Relaxed structures from a DFT study of Mo(PF3)5 adsorbed on Mo(110) precovered with 4.6 N per nm²

They can include metastable forms and reference structures, such as a clean host or a free molecule. Learned potentials proposed many of the starting structures, and made any amorphous part.

A slab (F15Mo101N8P5), relaxed in rev-vdW-DF2 with the first 50 atoms held:
129
Lattice="13.6343 0 0 -4.5448 12.8545 0 0 0 25" pbc="T T F"
Mo 0 0 6
Mo 2.727 0 6
Mo 5.454 0 6
Mo 8.181 0 6
Mo 10.907 0 6
Mo -0.909 2.571 6
Mo 1.818 2.571 6
Mo 4.545 2.571 6
Mo 7.272 2.571 6
Mo 9.998 2.571 6
Mo -1.818 5.142 6
Mo 0.909 5.142 6
Mo 3.636 5.142 6
Mo 6.363 5.142 6
Mo 9.089 5.142 6
Mo -2.727 7.713 6
Mo 0 7.713 6
Mo 2.727 7.713 6
Mo 5.454 7.713 6
Mo 8.181 7.713 6
Mo -3.636 10.284 6
Mo -0.909 10.284 6
Mo 1.818 10.284 6
Mo 4.545 10.284 6
Mo 7.272 10.284 6
Mo 0.909 1.286 8.226
Mo 3.636 1.286 8.226
Mo 6.363 1.286 8.226
Mo 9.089 1.286 8.226
Mo 11.816 1.286 8.226
Mo 0 3.856 8.226
Mo 2.727 3.856 8.226
Mo 5.454 3.856 8.226
Mo 8.181 3.856 8.226
Mo 10.907 3.856 8.226
Mo -0.909 6.427 8.226
Mo 1.818 6.427 8.226
Mo 4.545 6.427 8.226
Mo 7.272 6.427 8.226
Mo 9.999 6.427 8.226
Mo -1.818 8.998 8.226
Mo 0.909 8.998 8.226
Mo 3.636 8.998 8.226
Mo 6.363 8.998 8.226
Mo 9.089 8.998 8.226
Mo -2.727 11.569 8.226
Mo 0 11.569 8.226
Mo 2.727 11.569 8.226
Mo 5.454 11.569 8.226
Mo 8.181 11.569 8.226
Mo -0.004 0.012 10.435
Mo 8.183 0.022 10.412
Mo 1.804 2.57 10.424
Mo 7.312 2.561 10.425
Mo 10.016 2.634 10.412
Mo 3.63 5.105 10.445
Mo 11.772 5.185 10.437
Mo -2.719 7.722 10.448
Mo -0.011 7.688 10.424
Mo 8.174 7.737 10.45
Mo -0.885 10.238 10.411
Mo 1.811 10.246 10.446
Mo 7.272 10.317 10.448
Mo 10.911 0.019 10.494
Mo 4.549 2.541 10.469
Mo -0.91 2.579 10.478
Mo 0.9 5.137 10.477
Mo 6.361 5.135 10.468
Mo 9.074 5.156 10.453
Mo 2.733 7.683 10.475
Mo 5.465 7.713 10.45
Mo -3.64 10.297 10.464
Mo 4.537 10.298 10.541
Mo -1.821 12.843 10.469
Mo 0.942 12.831 10.473
Mo 3.618 1.261 12.568
Mo 11.753 1.396 12.57
Mo 9.129 1.511 12.593
Mo 5.571 3.663 12.572
Mo 8.166 3.892 12.642
Mo -0.149 3.964 12.625
Mo 1.732 6.412 12.566
Mo 7.228 6.483 12.555
Mo -1.753 8.99 12.643
Mo 0.883 8.987 12.637
Mo 9.171 8.975 12.564
Mo -2.63 11.481 12.558
Mo 4.367 6.059 12.685
Mo 9.95 6.454 12.663
Mo 3.772 8.789 12.652
Mo 6.58 9.315 12.688
Mo 2.677 11.325 12.721
Mo -0.008 11.561 12.653
Mo 5.268 11.828 12.739
Mo 6.424 1.145 12.757
Mo 0.909 1.299 12.808
Mo 2.666 3.709 12.85
Mo 10.861 3.962 12.792
Mo -0.965 6.498 12.795
Mo 8.207 11.72 12.787
N 5.496 7.673 12.911
N 8.136 0.06 13.519
N 4.937 0.301 13.744
N 2.367 9.671 13.725
N -3.886 12.46 13.74
N 1.085 3.003 13.785
N 4.18 4.472 13.8
N 6.681 10.938 13.756
F 11.844 1.373 14.861
P 11.181 2.963 14.896
F 1.821 6.39 14.879
P 0.119 6.551 14.879
F 9.218 8.995 14.943
F 7.868 4.159 14.958
F 7.378 6.484 14.962
F -2.071 9.312 14.985
Mo 10.787 5.976 15.174
P 8.626 5.537 15.53
P 10.52 8.149 15.575
F 9.986 2.465 15.822
F 0.209 7.838 15.809
F 0.056 5.455 16.035
F 12.217 3.315 16.054
F 7.93 5.408 16.951
F 10.371 8.871 16.975
P 10.946 5.733 17.554
F 10.735 4.324 18.234
F -1.346 6.124 18.286
F 9.96 6.551 18.47

A slab (F15Mo101N8P5), relaxed in rev-vdW-DF2 with the first 50 atoms held:
129
Lattice="13.6343 0 0 -4.5448 12.8545 0 0 0 25" pbc="T T F"
Mo 0 0 6
Mo 2.727 0 6
Mo 5.454 0 6
Mo 8.181 0 6
Mo 10.907 0 6
Mo -0.909 2.571 6
Mo 1.818 2.571 6
Mo 4.545 2.571 6
Mo 7.272 2.571 6
Mo 9.998 2.571 6
Mo -1.818 5.142 6
Mo 0.909 5.142 6
Mo 3.636 5.142 6
Mo 6.363 5.142 6
Mo 9.089 5.142 6
Mo -2.727 7.713 6
Mo 0 7.713 6
Mo 2.727 7.713 6
Mo 5.454 7.713 6
Mo 8.181 7.713 6
Mo -3.636 10.284 6
Mo -0.909 10.284 6
Mo 1.818 10.284 6
Mo 4.545 10.284 6
Mo 7.272 10.284 6
Mo 0.909 1.286 8.226
Mo 3.636 1.286 8.226
Mo 6.363 1.286 8.226
Mo 9.089 1.286 8.226
Mo 11.816 1.286 8.226
Mo 0 3.856 8.226
Mo 2.727 3.856 8.226
Mo 5.454 3.856 8.226
Mo 8.181 3.856 8.226
Mo 10.907 3.856 8.226
Mo -0.909 6.427 8.226
Mo 1.818 6.427 8.226
Mo 4.545 6.427 8.226
Mo 7.272 6.427 8.226
Mo 9.999 6.427 8.226
Mo -1.818 8.998 8.226
Mo 0.909 8.998 8.226
Mo 3.636 8.998 8.226
Mo 6.363 8.998 8.226
Mo 9.089 8.998 8.226
Mo -2.727 11.569 8.226
Mo 0 11.569 8.226
Mo 2.727 11.569 8.226
Mo 5.454 11.569 8.226
Mo 8.181 11.569 8.226
Mo 0.021 0.007 10.412
Mo 8.189 0 10.414
Mo 10.009 2.625 10.423
Mo 3.619 5.087 10.39
Mo 11.786 5.187 10.44
Mo 0.008 7.691 10.432
Mo 5.47 7.708 10.403
Mo 1.846 10.231 10.435
Mo -0.904 10.254 10.449
Mo 7.279 10.338 10.437
Mo 9.998 10.276 10.42
Mo 10.909 0.042 10.478
Mo 1.811 2.545 10.463
Mo 4.53 2.526 10.473
Mo 7.268 2.544 10.497
Mo 12.704 2.598 10.459
Mo 6.368 5.119 10.532
Mo 0.89 5.151 10.463
Mo 9.094 5.168 10.455
Mo -2.714 7.726 10.454
Mo 2.749 7.673 10.488
Mo 8.164 7.748 10.474
Mo 4.556 10.288 10.547
Mo -1.83 12.832 10.458
Mo 0.924 12.82 10.494
Mo 0.024 11.459 12.52
Mo 11.844 1.34 12.567
Mo 9.192 1.522 12.595
Mo 2.618 3.793 12.62
Mo 8.126 3.957 12.56
Mo 4.523 6.149 12.56
Mo 1.858 6.364 12.59
Mo -1.791 9.007 12.616
Mo 0.907 8.961 12.642
Mo 9.211 9.044 12.591
Mo -2.737 11.586 12.646
Mo 8.219 11.65 12.601
Mo 0.856 1.359 12.697
Mo 5.205 3.441 12.746
Mo -0.141 3.967 12.658
N 6.336 5.041 12.726
Mo 9.987 6.477 12.676
Mo 7.279 6.798 12.693
Mo 3.834 8.713 12.732
Mo 6.486 9.316 12.705
Mo 2.645 11.259 12.748
Mo 5.312 11.83 12.742
Mo 6.611 0.993 12.784
Mo 10.871 3.956 12.793
Mo -0.923 6.488 12.797
Mo 3.666 1.03 12.869
N 5.481 7.726 13.434
N 3.686 12.83 13.511
N 1.196 3.027 13.746
N 6.782 10.949 13.738
N 2.166 0.243 13.801
N 5.184 1.836 13.823
N 2.396 9.563 13.752
F 11.811 1.328 14.867
P 11.176 2.918 14.885
F 7.938 4.144 14.943
F 1.879 6.48 14.854
P 0.152 6.551 14.888
F 9.285 8.952 14.997
F -1.998 9.261 14.983
F 7.531 6.478 15.14
Mo 10.897 5.911 15.163
P 8.741 5.45 15.581
P 10.598 8.092 15.56
F 10 2.462 15.859
F 0.218 7.806 15.865
F 12.25 3.284 16.008
F 0.188 5.407 16.003
F 8.112 5.218 17.018
F 10.495 8.78 16.984
P 11.132 5.758 17.551
F -1.193 6.305 18.24
F 11.084 4.353 18.267
F 10.089 6.495 18.47

A slab (F15Mo101N8P5), relaxed in rev-vdW-DF2 with the first 50 atoms held:
129
Lattice="13.6343 0 0 -4.5448 12.8545 0 0 0 25" pbc="T T F"
Mo 0 0 6
Mo 2.727 0 6
Mo 5.454 0 6
Mo 8.181 0 6
Mo 10.907 0 6
Mo -0.909 2.571 6
Mo 1.818 2.571 6
Mo 4.545 2.571 6
Mo 7.272 2.571 6
Mo 9.998 2.571 6
Mo -1.818 5.142 6
Mo 0.909 5.142 6
Mo 3.636 5.142 6
Mo 6.363 5.142 6
Mo 9.089 5.142 6
Mo -2.727 7.713 6
Mo 0 7.713 6
Mo 2.727 7.713 6
Mo 5.454 7.713 6
Mo 8.181 7.713 6
Mo -3.636 10.284 6
Mo -0.909 10.284 6
Mo 1.818 10.284 6
Mo 4.545 10.284 6
Mo 7.272 10.284 6
Mo 0.909 1.286 8.226
Mo 3.636 1.286 8.226
Mo 6.363 1.286 8.226
Mo 9.089 1.286 8.226
Mo 11.816 1.286 8.226
Mo 0 3.856 8.226
Mo 2.727 3.856 8.226
Mo 5.454 3.856 8.226
Mo 8.181 3.856 8.226
Mo 10.907 3.856 8.226
Mo -0.909 6.427 8.226
Mo 1.818 6.427 8.226
Mo 4.545 6.427 8.226
Mo 7.272 6.427 8.226
Mo 9.999 6.427 8.226
Mo -1.818 8.998 8.226
Mo 0.909 8.998 8.226
Mo 3.636 8.998 8.226
Mo 6.363 8.998 8.226
Mo 9.089 8.998 8.226
Mo -2.727 11.569 8.226
Mo 0 11.569 8.226
Mo 2.727 11.569 8.226
Mo 5.454 11.569 8.226
Mo 8.181 11.569 8.226
Mo 0.008 0.008 10.428
Mo 2.704 0.001 10.437
Mo 1.819 2.554 10.436
Mo 10.021 2.625 10.412
Mo 3.64 5.098 10.437
Mo 11.772 5.184 10.437
Mo -2.723 7.721 10.444
Mo 0.002 7.676 10.418
Mo 5.461 7.715 10.377
Mo -0.887 10.25 10.431
Mo 7.283 10.323 10.424
Mo 3.651 12.845 10.403
Mo 10.922 0.014 10.494
Mo -0.903 2.581 10.473
Mo 4.541 2.555 10.472
Mo 7.296 2.562 10.474
Mo 0.913 5.135 10.487
Mo 6.346 5.161 10.47
Mo 9.057 5.157 10.465
Mo 2.745 7.678 10.473
Mo 8.149 7.737 10.476
Mo 1.827 10.24 10.462
Mo 4.552 10.285 10.521
Mo 9.986 10.288 10.463
Mo 0.932 12.838 10.489
Mo 3.739 1.243 12.642
Mo 11.792 1.381 12.565
Mo 9.216 1.508 12.594
Mo -0.147 3.945 12.63
Mo 8.172 3.908 12.626
Mo 1.75 6.453 12.602
Mo 7.148 6.509 12.624
Mo 3.808 8.835 12.565
Mo -1.795 8.967 12.599
Mo 9.141 8.96 12.564
Mo -2.625 11.492 12.581
Mo -0.064 11.569 12.578
Mo 6.612 1.079 12.723
Mo 5.529 3.683 12.665
Mo 4.425 6.163 12.699
Mo 9.94 6.454 12.673
Mo 0.883 8.943 12.651
Mo 6.481 9.237 12.694
Mo 5.275 11.789 12.747
Mo 0.958 1.288 12.794
Mo 2.648 3.792 12.79
Mo 10.867 3.961 12.791
Mo -0.955 6.476 12.777
Mo 2.584 11.266 12.777
Mo 8.204 11.682 12.76
N 5.471 7.696 13.393
N 3.663 12.845 13.46
N 5.201 1.993 13.692
N 6.704 10.879 13.729
N -3.92 12.462 13.732
N 1.125 3.009 13.759
N 4.076 4.611 13.791
N 1.171 10.459 13.818
F 11.889 1.361 14.854
P 11.203 2.936 14.884
F 1.828 6.434 14.876
P 0.1 6.544 14.888
F 9.207 8.972 14.941
F 7.924 4.097 14.961
F -2.075 9.3 14.951
F 7.435 6.416 15.055
Mo 10.829 5.961 15.157
P 10.525 8.134 15.545
P 8.681 5.461 15.56
F 10.022 2.434 15.826
F 0.183 7.821 15.831
F 12.238 3.312 16.035
F 0.107 5.422 16.022
F 8.034 5.266 16.995
F 10.391 8.85 16.95
P 11.046 5.783 17.546
F -1.27 6.287 18.25
F 10.947 4.377 18.254
F 10.015 6.546 18.459

A slab (F15Mo101N8P5), relaxed in rev-vdW-DF2 with the first 50 atoms held:
129
Lattice="13.6343 0 0 -4.5448 12.8545 0 0 0 25" pbc="T T F"
Mo 0 0 6
Mo 2.727 0 6
Mo 5.454 0 6
Mo 8.181 0 6
Mo 10.907 0 6
Mo -0.909 2.571 6
Mo 1.818 2.571 6
Mo 4.545 2.571 6
Mo 7.272 2.571 6
Mo 9.998 2.571 6
Mo -1.818 5.142 6
Mo 0.909 5.142 6
Mo 3.636 5.142 6
Mo 6.363 5.142 6
Mo 9.089 5.142 6
Mo -2.727 7.713 6
Mo 0 7.713 6
Mo 2.727 7.713 6
Mo 5.454 7.713 6
Mo 8.181 7.713 6
Mo -3.636 10.284 6
Mo -0.909 10.284 6
Mo 1.818 10.284 6
Mo 4.545 10.284 6
Mo 7.272 10.284 6
Mo 0.909 1.286 8.226
Mo 3.636 1.286 8.226
Mo 6.363 1.286 8.226
Mo 9.089 1.286 8.226
Mo 11.816 1.286 8.226
Mo 0 3.856 8.226
Mo 2.727 3.856 8.226
Mo 5.454 3.856 8.226
Mo 8.181 3.856 8.226
Mo 10.907 3.856 8.226
Mo -0.909 6.427 8.226
Mo 1.818 6.427 8.226
Mo 4.545 6.427 8.226
Mo 7.272 6.427 8.226
Mo 9.999 6.427 8.226
Mo -1.818 8.998 8.226
Mo 0.909 8.998 8.226
Mo 3.636 8.998 8.226
Mo 6.363 8.998 8.226
Mo 9.089 8.998 8.226
Mo -2.727 11.569 8.226
Mo 0 11.569 8.226
Mo 2.727 11.569 8.226
Mo 5.454 11.569 8.226
Mo 8.181 11.569 8.226
Mo 5.492 0.019 10.449
Mo 10.946 0.032 10.405
Mo -0.89 2.586 10.448
Mo 7.286 2.577 10.433
Mo 9.982 2.571 10.45
Mo 3.639 5.132 10.414
Mo 11.77 5.145 10.421
Mo 6.359 5.16 10.443
Mo 2.672 7.664 10.422
Mo 10.873 7.679 10.414
Mo -0.925 10.279 10.401
Mo 4.531 10.274 10.429
Mo 0.046 0.012 10.455
Mo 1.839 2.568 10.464
Mo 4.567 2.584 10.451
Mo 0.894 5.139 10.465
Mo 9.085 5.128 10.467
Mo -0.042 7.723 10.458
Mo 5.424 7.729 10.491
Mo 8.157 7.693 10.471
Mo -3.623 10.286 10.487
Mo 1.805 10.283 10.507
Mo 7.279 10.284 10.523
Mo -1.801 12.835 10.474
Mo 3.664 12.849 10.482
Mo 11.839 1.403 12.527
Mo 8.99 8.987 12.541
Mo 3.728 1.327 12.616
Mo 9.12 1.291 12.61
Mo 8.152 3.834 12.63
Mo -0.128 3.921 12.615
Mo 1.783 6.392 12.588
Mo -1.96 8.845 12.589
Mo 3.323 8.825 12.604
Mo 0.721 9.043 12.629
Mo 5.671 11.655 12.56
Mo 6.463 1.281 12.705
Mo 2.679 3.899 12.659
Mo 5.479 3.851 12.654
Mo 4.506 6.333 12.656
Mo 7.328 6.325 12.697
Mo -0.957 6.42 12.696
Mo 9.961 6.427 12.702
N 7.314 10.318 12.727
Mo 0.251 11.73 12.721
Mo 8.455 11.928 12.719
Mo 10.816 3.868 12.804
Mo 5.964 8.852 12.818
Mo -2.387 11.482 12.777
Mo 3.013 11.486 12.762
Mo 1.051 1.392 12.864
N 4.49 10.24 13.466
N -0.88 10.272 13.506
N 4.906 2.336 13.742
N 1.263 3.109 13.777
N 5.882 7.199 13.799
N -3.692 12.526 13.803
N 1.717 12.51 13.792
P 10.408 2.682 14.74
F 9.669 1.121 14.831
F 8.561 8.883 14.817
P -0.057 6.311 14.866
Mo 9.246 5.363 15.043
F 1.58 6.171 15.03
F 5.817 4.743 15.462
P 9.406 7.598 15.462
F -2.84 8.393 15.469
F 9.201 3.128 15.846
F 11.449 2.289 15.878
F -0.371 5.16 15.911
F -0.155 7.532 15.869
P 7.147 5.372 16.08
F 6.485 6.669 16.679
F 9.002 8.082 16.933
P 10.303 5.42 17.227
F 7.108 4.473 17.386
F -2.212 6.481 17.543
F 11.018 4.141 17.795
F 9.392 5.712 18.478

A slab (Mo100N8), relaxed in rev-vdW-DF2 with the first 50 atoms held:
108
Lattice="13.6343 0 0 -4.5448 12.8545 0 0 0 25" pbc="T T F"
Mo 0 0 6
Mo 2.727 0 6
Mo 5.454 0 6
Mo 8.181 0 6
Mo 10.907 0 6
Mo -0.909 2.571 6
Mo 1.818 2.571 6
Mo 4.545 2.571 6
Mo 7.272 2.571 6
Mo 9.998 2.571 6
Mo -1.818 5.142 6
Mo 0.909 5.142 6
Mo 3.636 5.142 6
Mo 6.363 5.142 6
Mo 9.089 5.142 6
Mo -2.727 7.713 6
Mo 0 7.713 6
Mo 2.727 7.713 6
Mo 5.454 7.713 6
Mo 8.181 7.713 6
Mo -3.636 10.284 6
Mo -0.909 10.284 6
Mo 1.818 10.284 6
Mo 4.545 10.284 6
Mo 7.272 10.284 6
Mo 0.909 1.286 8.226
Mo 3.636 1.286 8.226
Mo 6.363 1.286 8.226
Mo 9.089 1.286 8.226
Mo 11.816 1.286 8.226
Mo 0 3.856 8.226
Mo 2.727 3.856 8.226
Mo 5.454 3.856 8.226
Mo 8.181 3.856 8.226
Mo 10.907 3.856 8.226
Mo -0.909 6.427 8.226
Mo 1.818 6.427 8.226
Mo 4.545 6.427 8.226
Mo 7.272 6.427 8.226
Mo 9.999 6.427 8.226
Mo -1.818 8.998 8.226
Mo 0.909 8.998 8.226
Mo 3.636 8.998 8.226
Mo 6.363 8.998 8.226
Mo 9.089 8.998 8.226
Mo -2.727 11.569 8.226
Mo 0 11.569 8.226
Mo 2.727 11.569 8.226
Mo 5.454 11.569 8.226
Mo 8.181 11.569 8.226
Mo 0.006 0.005 10.435
Mo 8.181 0.014 10.409
Mo 1.809 2.561 10.42
Mo 7.305 2.562 10.434
Mo 10.007 2.633 10.398
Mo 3.637 5.091 10.44
Mo 9.065 5.167 10.446
Mo 11.788 5.173 10.428
Mo -0.015 7.697 10.409
Mo 5.452 7.731 10.402
Mo 10.901 7.721 10.433
Mo -0.884 10.243 10.415
Mo 1.811 10.244 10.45
Mo 10.912 0.027 10.502
Mo 4.551 2.545 10.478
Mo -0.895 2.577 10.477
Mo 0.912 5.125 10.48
Mo 6.35 5.146 10.475
Mo 2.744 7.676 10.498
Mo 8.158 7.743 10.465
Mo 7.262 10.334 10.46
Mo 9.989 10.302 10.466
Mo -1.819 12.839 10.479
Mo 0.944 12.833 10.47
Mo 4.536 10.287 10.558
Mo 11.752 1.44 12.536
Mo 1.688 6.413 12.53
Mo 9.206 8.949 12.541
Mo 3.631 1.266 12.561
Mo 9.147 1.533 12.616
Mo 5.587 3.684 12.599
Mo 8.19 3.922 12.612
Mo -0.17 3.997 12.646
Mo 10.853 3.981 12.607
Mo 9.992 6.434 12.614
Mo -0.986 6.492 12.614
Mo 7.211 6.483 12.584
Mo -1.755 8.95 12.605
Mo -2.631 11.442 12.593
Mo 6.432 1.141 12.745
Mo 4.391 6.086 12.711
Mo 3.837 8.741 12.718
Mo 0.901 8.96 12.672
Mo 6.59 9.272 12.726
Mo 2.684 11.305 12.729
Mo -0.006 11.545 12.667
Mo 5.287 11.83 12.742
Mo 0.887 1.3 12.826
Mo 8.213 11.708 12.822
Mo 2.664 3.742 12.858
N 5.548 7.638 13.212
N 8.145 0.053 13.5
N 4.939 0.295 13.739
N 2.409 9.646 13.73
N 1.096 2.997 13.779
N 4.175 4.48 13.811
N 6.679 10.928 13.766
N -3.866 12.457 13.757
